Relaxed surfaces of HfC2Ta3 (P-3m1)

Miller indices refer to the conventional cell with roughly a = 3.1 Å, c = 10.1 Å. A slab's termination, or an adsorbate's site, needn't be the most stable one. Unless it was free, the lattice is the bulk crystal's, which may come from another functional.

A (0001) slab with Hf beyond the crystal's formula (C2Hf2Ta3), relaxed in r2SCAN:
7
Lattice="3.1366 0 0 -1.5683 2.7164 0 0 0 25.0068" pbc="T T F"
Hf 0 0 7.536
C 0 1.811 8.855
Ta 1.568 0.905 10.082
Ta 0 0 12.503
Ta 0 1.811 14.925
C 1.568 0.905 16.152
Hf 0 0 17.471
